Relaxed structures: amorphous Si66Ca34 oxynitride with 19% N

A learned potential made each cell by melting and quenching, and DFT then relaxed it at 0 K.

A cell of the glass, with its volume free (Ca14N12O50Si27), relaxed in r2SCAN+rVV10:
103
Lattice="11.0128 0 0 0 11.0128 0 0 0 11.0128" pbc="T T T"
O 3.323 3.782 0.055
Ca 5.975 7.626 0.079
Si 1.612 10.03 0.347
N 10.906 9.989 0.321
Ca 6.472 0.102 0.357
Si 3.868 5.236 0.376
O 7.994 6.405 0.475
Si 9.181 7.443 0.575
N 9.254 2.654 0.756
O 2.274 8.663 0.951
O 5.309 5.338 1.121
O 2.716 6.026 1.263
Ca 7.704 4.581 1.617
O 1.492 0.139 1.689
O 6.01 1.842 1.69
O 6.13 9.182 1.835
Si 10.889 10.616 1.927
Ca 0.776 4.757 1.988
Si 2.584 7.491 2.023
O 9.593 8.045 2.048
Ca 3.716 1.523 2.084
Si 9.409 2.024 2.263
N 9.525 0.37 2.417
O 9.717 5.448 2.567
O 1.136 7.091 2.76
O 2.68 3.921 3.031
N 3.888 7.719 3.032
Si 4.939 9.096 3.007
O 4.07 10.463 3.023
O 8.103 2.635 3.125
O 10.634 2.858 3.056
O 0.266 9.488 3.137
Ca 8.121 9.532 3.055
Si 6.563 2.029 3.17
Si 10.798 7.909 3.214
Ca 4.562 5.227 3.376
O 6.676 0.531 3.814
O 5.745 3.193 3.926
Si 9.206 5.98 4.018
N 7.535 6.298 4.004
O 2.498 1.617 4.237
Ca 2.117 10.517 4.245
Si 2.371 3.183 4.436
N 5.971 8.936 4.464
Si 10.431 3.256 4.64
N 10.115 7.315 4.605
O 9.393 4.502 4.912
O 0.919 3.693 5.049
Si 6.562 7.313 4.966
Si 6.604 10.499 5.087
O 9.928 1.873 5.314
O 5.341 6.278 5.312
O 8.147 10.112 5.304
Ca 7.014 4.337 5.374
O 3.401 3.858 5.516
O 10.989 10.316 5.91
Ca 3.551 7.36 6.091
O 3.081 9.713 6.114
N 5.59 0.227 6.242
Si 10.32 0.686 6.35
O 7.319 7.644 6.436
Ca 9.46 8.689 6.485
Si 4.403 10.177 6.908
Si 3.547 3.864 7.145
O 9.029 0.637 7.34
O 0.543 1.297 7.277
O 5.119 8.737 7.289
O 10.456 3.749 7.368
O 7.825 4.776 7.357
Si 5.36 1.323 7.634
N 3.683 5.449 7.647
N 4.887 2.935 7.652
O 2.122 3.22 7.837
Si 6.599 8.26 7.8
Ca 1.45 9.821 7.923
Si 0.57 2.755 7.962
Si 9.204 4.559 8.089
O 7.516 9.589 8.09
N 4.135 0.223 8.24
O 2.6 7.843 8.161
Si 7.986 0.107 8.422
O 6.728 1.123 8.573
Ca 5.899 5.028 8.635
O 9.951 5.924 8.639
O 10.355 9.33 8.709
Si 2.932 6.411 8.796
O 6.536 7.157 8.921
O 8.866 3.632 9.388
O 1.519 5.861 9.421
O 0.256 2.474 9.566
Ca 2.867 2.128 9.772
O 8.693 0.06 9.896
Si 0.001 5.929 9.881
Si 4.026 10.622 9.884
N 2.337 10.521 9.983
O 4.029 6.278 10.089
Si 9.739 9.77 10.121
O 5.161 9.532 10.178
Si 10.02 3.192 10.462
O 10.836 4.601 10.827
O 8.602 8.772 10.808
O 4.377 0.888 10.864
O 10.635 7.108 10.906

A cell of the glass, with its volume free (Ca14N12O50Si27), relaxed in r2SCAN+rVV10:
103
Lattice="11.1696 0 0 0 11.1696 0 0 0 11.1696" pbc="T T T"
N 2.421 4.506 0.143
O 9.829 7.312 0.121
O 2.579 0.972 0.187
O 6 3.898 0.381
O 6.344 8.785 0.68
Si 2.053 6.073 0.807
O 11.153 1.378 0.878
Si 9.863 2.329 1.232
Ca 7.217 0.143 1.252
O 6.353 6.318 1.456
Ca 4.005 2.096 1.583
Si 6.219 4.738 1.711
O 3.352 6.51 1.68
O 11.13 9.343 1.709
O 0.828 5.884 1.914
O 10.471 3.652 1.974
Si 6.205 7.913 1.991
O 8.981 1.445 2.221
Ca 9.644 7.757 2.28
O 7.444 4.099 2.62
O 2.385 8.775 2.666
O 5.076 4.184 2.809
Si 11.099 4.865 2.805
N 6.089 1.625 2.897
O 4.917 8.052 2.943
Si 0.944 9.428 2.941
Si 3.39 7.53 2.95
O 7.468 8.14 3.035
N 3.724 0.543 3.302
Si 6.331 3.104 3.495
O 10.017 5.831 3.518
O 1.083 10.932 3.504
O 6.327 10.378 3.653
Si 5.303 0.56 3.982
O 0.87 4.305 4.036
Si 2.374 0.493 4.23
O 0.219 8.607 4.2
Si 7.452 9.355 4.231
Ca 10.042 0.924 4.282
O 3.021 6.779 4.303
N 9.032 9.87 4.292
O 1.456 1.858 4.557
Ca 8.255 4.888 4.66
Ca 4.486 5.142 4.906
O 6.508 3.484 5.027
Ca 0.915 6.601 5.048
O 6.43 6.186 5.095
Si 1.509 3.324 5.237
Si 10.26 9.32 5.297
N 5.3 0.905 5.644
O 7.009 8.683 5.646
O 2.706 11.016 5.717
O 9.245 2.709 5.786
N 2.888 3.957 5.936
O 10.921 10.577 6.061
Si 6.624 7.24 6.253
N 10.146 7.982 6.413
O 9.695 5.177 6.461
Si 4.169 0.105 6.555
N 0.562 3.488 6.707
O 4.758 9.764 6.815
Ca 7.023 1.98 6.852
Si 10.061 3.586 6.872
O 1.65 6.177 7.024
Si 1.918 4.584 7.196
Si 9.409 6.603 7.192
O 7.808 6.71 7.245
O 5.396 7.383 7.345
Ca 1.352 11.022 7.608
O 8.074 0.238 7.854
O 3.586 0.557 8.004
Si 10.617 8.437 8.035
Si 5.26 8.881 8.036
O 9.528 3.329 8.412
O 0.945 8.887 8.377
N 10.191 6.881 8.655
O 6.778 9.149 8.682
O 9.557 9.473 8.738
N 2.25 4.496 8.85
Ca 2.626 7.238 8.84
Si 8.042 10.196 8.905
N 7.065 2.869 9.208
O 4.236 8.883 9.258
Ca 9.645 1.114 9.381
Si 8.417 3.726 9.703
O 0.556 0.052 9.838
O 4.362 3.128 9.816
O 4.451 5.877 9.82
Si 3.585 4.549 9.943
O 0.795 2.567 9.981
Si 1.171 4.137 10.133
N 8.336 5.342 10.07
Ca 4.102 11.081 10.069
Si 9.81 6.143 10.181
Ca 6.433 6.921 10.179
Si 5.868 2.729 10.341
O 11.019 5.006 10.381
O 8.188 10.799 10.398
Ca 0.195 8.98 10.752
Si 1.086 1.199 10.859
O 1.687 7.214 10.904
O 9.142 2.764 10.97
O 5.615 1.302 11.098

A cell of the glass, with its volume free (Ca14N12O50Si27), relaxed in r2SCAN+rVV10:
103
Lattice="11.1186 0 0 0 11.1186 0 0 0 11.1186" pbc="T T T"
O 2.121 1.529 0.049
Ca 9.329 10.662 0.111
N 0.312 7.023 0.209
Si 3.578 9.417 0.442
Si 6.258 10.196 0.426
O 7.373 8.896 0.496
Si 0.669 5.432 0.699
Si 0.922 8.506 0.809
O 10.3 4.717 0.856
O 4.23 5.147 0.885
O 4.029 7.927 0.901
O 10.958 9.601 1.183
Si 2.604 1.076 1.524
Si 4.615 6.55 1.505
O 3.203 10.605 1.473
O 6.205 6.74 1.659
Si 7.439 7.736 1.664
O 3.891 2.068 1.867
O 8.776 6.759 1.854
O 5.938 10.678 1.862
Si 9.248 5.159 2.017
O 7.959 4.215 2.093
N 1.515 5.462 2.14
O 8.95 0.073 2.245
O 1.719 8.196 2.228
N 1.55 1.143 2.847
Ca 3.61 4.034 2.919
Si 2.219 6.839 2.935
O 3.827 6.586 3.005
O 7.132 1.958 3.093
O 7.519 8.525 3.081
Ca 11.023 10.749 3.289
Si 7.148 3.577 3.388
Ca 5.049 0.748 3.499
Si 8.224 0.756 3.489
N 10.139 5.074 3.494
Si 0.733 5.011 3.613
N 5.71 4.313 3.743
Ca 9.541 7.6 3.968
Si 1.747 2.061 4.227
N 1.537 3.735 4.243
O 7.163 10.828 4.327
N 1.39 6.496 4.408
Si 6.911 9.195 4.466
N 9.337 1.179 4.648
O 5.284 9.03 4.582
O 3.341 1.972 4.737
O 8.075 3.792 4.716
O 0.055 8.895 4.776
Si 9.368 4.699 5.05
O 2.754 8.641 5.137
Si 5.515 4.881 5.295
Si 1.267 7.96 5.355
O 0.784 1.48 5.452
O 5.714 1.928 5.659
Si 10.352 1.951 5.682
N 9.145 6.173 5.736
N 7.799 8.516 5.683
O 10.339 3.629 5.845
Si 4.184 9.055 5.813
Si 4.283 2.553 5.998
N 4.167 4.256 6.111
N 6.272 6.049 6.135
O 4.109 10.656 6.175
Si 7.713 6.898 6.267
Ca 1.794 4.751 6.391
Ca 7.508 0.941 6.524
O 0.988 7.603 6.879
Ca 9.942 8.661 7.076
O 9.856 1.577 7.209
O 4.544 8.287 7.182
O 3.667 1.839 7.37
Si 4.084 0.266 7.65
O 0.213 10.596 7.796
O 8.06 7.278 7.884
Ca 4.678 6.083 7.967
O 8.659 10.422 7.96
O 5.671 0.147 8.175
Si 9.967 0.228 8.219
O 0.893 3.467 8.365
Ca 6.51 9.013 8.445
O 2.473 5.591 8.482
Ca 1.674 8.973 8.526
O 7.573 1.877 8.603
O 3.013 10.776 8.641
Ca 9.336 3.266 8.854
O 7.778 4.766 8.894
Ca 1.421 1.271 9.075
Si 1.211 4.843 9.134
O 10.893 5.684 9.12
Si 7.637 6.299 9.202
O 10.624 8.434 9.253
Si 6.386 1.171 9.378
O 6.171 6.925 9.482
O 10.19 0.946 9.663
O 5.25 2.005 10.048
Si 10.375 7.033 9.952
O 8.799 6.786 10.292
O 7.059 0.008 10.437
O 1.509 4.555 10.733
O 4.907 9.791 10.66
Ca 3.776 3.207 10.949
O 2.107 9.058 10.86

A cell of the glass, with its volume free (Ca13N10O48Si25), relaxed in r2SCAN+rVV10:
96
Lattice="10.7667 0 0 0 10.7667 0 0 0 10.7667" pbc="T T T"
Si 4.369 3.887 0.194
Ca 8.75 4.767 0.19
Si 7.365 7.658 0.158
O 0.097 3.321 0.405
O 7.159 6.209 0.71
O 1.83 9.642 0.674
N 6.865 0.279 0.797
O 8.01 2.664 0.957
Si 6.551 1.959 1.174
O 8.133 8.678 1.219
Ca 3.345 0.864 1.252
O 4.456 4.466 1.701
O 9.39 0.143 1.803
O 4.367 7.802 1.846
Si 7.942 10.176 1.925
Ca 10.099 2.204 2.163
O 1.15 6.09 2.263
O 1.499 1.49 2.439
Ca 0.782 8.666 2.401
N 5.599 2.167 2.548
O 6.888 4.472 2.698
O 9.335 5.367 2.655
Si 5.413 3.791 2.909
O 4.137 10.362 2.867
Ca 3.268 6.029 3.04
Si 4.099 8.779 3.094
Si 0.018 5.9 3.356
N 7.404 10.27 3.538
Si 8.192 4.631 3.556
O 2.685 8.243 3.669
Si 1.394 0.959 3.926
O 8.919 3.237 4.069
O 10.569 7.296 4.116
O 0.811 10.244 4.138
O 4.777 4.284 4.273
O 5.293 8.513 4.318
Ca 5.214 0.85 4.374
O 0.304 4.624 4.409
Si 6.812 9.119 4.557
O 2.783 1.338 4.719
O 0.166 1.891 4.656
O 7.911 7.929 4.711
O 7.761 5.319 4.96
Si 10.288 3.354 5.06
Ca 9.554 10.471 5.071
O 2.937 6.152 5.328
Ca 1.447 7.973 5.506
Si 7.942 6.701 5.782
O 2.165 3.545 6.046
O 6.553 9.854 6.092
Si 2.93 2.112 6.154
Ca 5.676 4.586 6.319
O 4.502 2.202 6.431
Si 2.457 5.109 6.426
O 3.002 9.455 6.445
N 8.483 0.953 6.732
N 9.808 3.467 6.669
Ca 4.793 8.177 6.718
O 9.198 6.693 6.834
N 6.761 6.901 6.997
O 0.456 9.82 6.987
O 1.144 5.79 7.116
O 2.183 1.143 7.235
Si 8.425 2.514 7.3
O 6.963 3.168 7.419
Si 2.028 10.292 7.368
Si 7.588 10.444 7.373
O 3.665 5.001 7.548
N 8.67 9.108 7.598
Si 8.117 7.472 7.918
Si 10.383 3.752 8.266
Si 10.257 9.244 8.273
Ca 5.289 1.863 8.501
O 0.139 7.762 8.532
O 1.07 3.19 8.735
Si 0.785 6.286 8.683
O 4.277 7.344 8.655
N 6.789 0.106 8.791
O 9.118 2.836 8.875
O 2.22 9.904 8.933
O 10.262 5.229 8.985
Si 3.599 5.931 8.961
O 8.248 7.321 9.523
N 10.4 10.194 9.621
N 2.105 6.138 9.658
O 4.636 4.989 9.847
Ca 8.852 0.954 10.222
Si 6.066 10.284 10.211
Si 1.193 10.387 10.156
O 4.514 10.717 10.224
Si 1.351 2.826 10.32
O 1.519 1.207 10.413
O 6.141 8.644 10.388
Ca 3.642 8.439 10.534
O 5.507 2.687 10.736
O 2.908 3.187 10.764

A cell of the glass, with its volume free (Ca14N12O50Si27), relaxed in r2SCAN+rVV10:
103
Lattice="11.0377 0 0 0 11.0377 0 0 0 11.0377" pbc="T T T"
O 5.54 2.594 0.016
O 8.162 3.099 0.144
O 8.536 6.152 0.113
Ca 3.777 1.104 0.23
Si 1.393 10.009 0.204
O 5.795 10.786 0.173
O 8.268 0.408 0.426
Si 9.149 1.825 0.591
Ca 4.492 4.437 0.911
O 11.005 4.678 0.855
N 5.118 8.098 0.921
O 0.613 7.196 1.035
N 2.778 9.94 1.121
O 0.05 9.761 1.216
Si 6.898 0.139 1.337
O 2.566 5.489 1.628
Si 0.967 5.659 1.619
Ca 8.913 4.687 1.912
Si 10.818 8.291 1.885
N 9.679 2.006 2.135
O 6.515 4.962 2.212
O 9.233 8.15 2.169
O 6.803 9.876 2.334
O 4.37 0.575 2.409
N 6.845 1.474 2.445
Si 5.694 8.579 2.382
Si 3.4 10.275 2.61
O 4.401 3.128 2.821
Si 5.254 1.809 3.061
Si 8.419 1.782 3.24
O 0.474 5.787 3.218
N 6.599 7.569 3.344
O 4.456 9.208 3.341
Ca 10.886 10.981 3.334
O 0.47 8.381 3.396
Si 6.807 5.877 3.462
Si 8.349 7.824 3.545
O 8.476 6.129 3.642
O 2.286 10.698 3.711
Ca 2.934 4.542 3.965
O 8.294 3.149 4.147
O 8.796 0.518 4.164
Si 0.899 7.035 4.274
O 5.402 1.401 4.662
N 2.504 6.785 4.783
N 8.688 8.834 4.802
Ca 6.858 10.466 4.799
O 6.181 5.408 4.886
Si 2.27 11.024 5.363
O 0.656 0.114 5.51
N 2.845 1.529 5.726
Si 8.722 3.314 5.746
O 4.561 3.654 5.685
Ca 4.324 7.947 5.716
Si 4.39 2.034 5.835
O 9.628 4.639 5.805
O 1.717 4.501 5.921
N 0.197 6.849 5.874
O 3.114 9.871 6.144
Si 5.911 4.471 6.172
Si 1.808 6.093 6.25
Si 8.055 8.326 6.322
O 6.453 8.711 6.318
Ca 9.659 10.973 6.328
O 9.67 2.193 6.36
Ca 0.859 2.58 6.482
O 8.392 6.728 6.516
N 7.183 3.354 6.58
Si 9.872 6.034 6.588
O 7.499 0.469 6.902
O 5.221 1.616 7.201
Si 6.855 1.837 7.396
N 5.346 5.454 7.441
O 8.973 9.105 7.421
N 2.636 6.559 7.658
Ca 4.144 10.639 8.003
O 10.325 5.859 8.131
Si 3.737 5.437 8.191
O 3.213 3.901 8.326
Ca 0.067 8.193 8.378
O 10.628 0.107 8.553
O 1.073 2.428 8.835
O 7.174 1.914 9.014
Si 6.082 5.759 8.955
O 3.352 1.286 9.091
O 7.137 6.94 9.088
Ca 8.535 10.297 9.243
Si 2.682 2.732 9.324
Si 0.257 1.162 9.539
O 4.727 9.105 9.488
O 6.786 4.438 9.554
O 4.532 5.886 9.675
Ca 9.896 4.699 9.943
O 9.544 8.255 9.889
O 1.465 9.001 9.997
Si 6.814 2.968 10.222
O 10.124 1.964 10.345
Si 8.216 7.459 10.281
O 7.296 8.841 10.624
O 1.177 0.517 10.722
O 2.818 3.157 10.848
Ca 3.157 7.694 10.777
Si 5.678 9.127 10.77

A cell of the glass, with its volume free (Ca13N12O49Si27), relaxed in r2SCAN+rVV10:
101
Lattice="10.9402 0 0 0 10.9402 0 0 0 10.9402" pbc="T T T"
Si 9.608 3.97 0.121
O 0.254 4.473 0.063
N 6.333 5.623 0.535
O 1.795 0.731 0.634
N 1.746 8.936 0.811
O 5.002 7.971 0.886
O 10.688 7.196 1.012
Ca 3.498 3.255 1.284
Si 5.079 6.384 1.343
O 8.191 7.354 1.269
Si 4.67 9.503 1.278
O 5.891 10.551 1.418
O 3.722 5.524 1.488
N 9.015 3.686 1.66
O 7.872 1.142 1.754
O 5.575 2.363 1.837
O 9.667 9.488 1.854
Si 9.55 7.826 2.014
Si 1.177 1.042 2.134
Si 6.303 0.972 2.241
N 10.38 1.112 2.196
Si 9.059 2.184 2.335
O 3.65 9.489 2.542
Ca 6.962 4.273 2.568
Si 2.034 9.071 2.551
O 2.026 2.259 2.689
O 5.441 6.38 3.008
Si 10.322 10.475 3.009
N 1.151 10.481 3.061
N 9.866 7.353 3.562
N 1.79 7.853 3.705
O 6.142 0.605 3.782
Ca 3.254 5.923 3.845
O 7.205 8.297 3.778
O 8.501 2.451 3.886
O 0.856 5.296 4.03
Si 0.414 6.94 4.1
Si 6.416 7.017 4.159
O 9.65 10.267 4.433
O 7.322 5.631 4.482
O 3.509 3.863 4.829
Ca 2.183 1.912 4.937
O 3.743 0.268 4.992
Si 5.316 0.383 5.165
Si 9.398 2.636 5.233
O 10.792 1.902 5.26
Ca 8.729 8.393 5.309
O 5.444 7.314 5.457
N 9.565 4.311 5.624
Si 0.223 4.964 5.55
Ca 2.192 9.503 5.723
O 0.108 6.616 5.831
O 5.906 9.936 5.831
Si 8.018 5.102 5.913
O 5.891 1.583 6.091
Si 3.001 4.405 6.247
O 1.332 3.985 6.275
O 7.017 3.908 6.396
O 3.03 5.985 6.365
Si 5.247 8.614 6.448
Ca 10.063 0.032 6.474
O 8.558 1.896 6.492
O 1.617 0.527 6.802
Si 6.997 2.364 6.931
N 8.078 6.384 6.959
O 3.772 8.627 7.009
O 0.371 9.096 7.323
O 3.69 3.59 7.489
O 8.672 9.223 7.545
O 6.255 8.316 7.78
O 4.059 0.618 8.111
Si 6.909 6.712 8.108
Ca 10.194 7.092 8.051
Si 2.489 0.602 8.159
Ca 10.686 2.647 8.241
O 0.002 4.897 8.443
Ca 3.398 6.808 8.393
O 6.825 2.231 8.504
O 5.648 5.808 8.462
O 10.363 0.316 8.721
Si 7.63 9.023 8.74
Si 0.317 9.893 8.736
O 1.997 2.086 8.854
Si 3.18 3.216 8.984
N 1.899 10.299 9.226
N 7.713 7.444 9.49
O 2.468 4.569 9.559
Ca 5.507 0.727 9.652
Ca 6.315 4.036 9.703
Si 0.944 5.233 9.717
N 1.287 6.877 9.718
O 7.318 10.267 9.666
O 4.337 2.851 10.046
O 10.615 8.97 9.964
O 9.465 2.644 10.128
O 8.683 5.216 10.408
Ca 9.153 0.359 10.687
Si 2.306 10.287 10.848
Si 7.722 6.471 10.937
Si 0.678 7.917 10.86
O 3.948 10.24 10.923
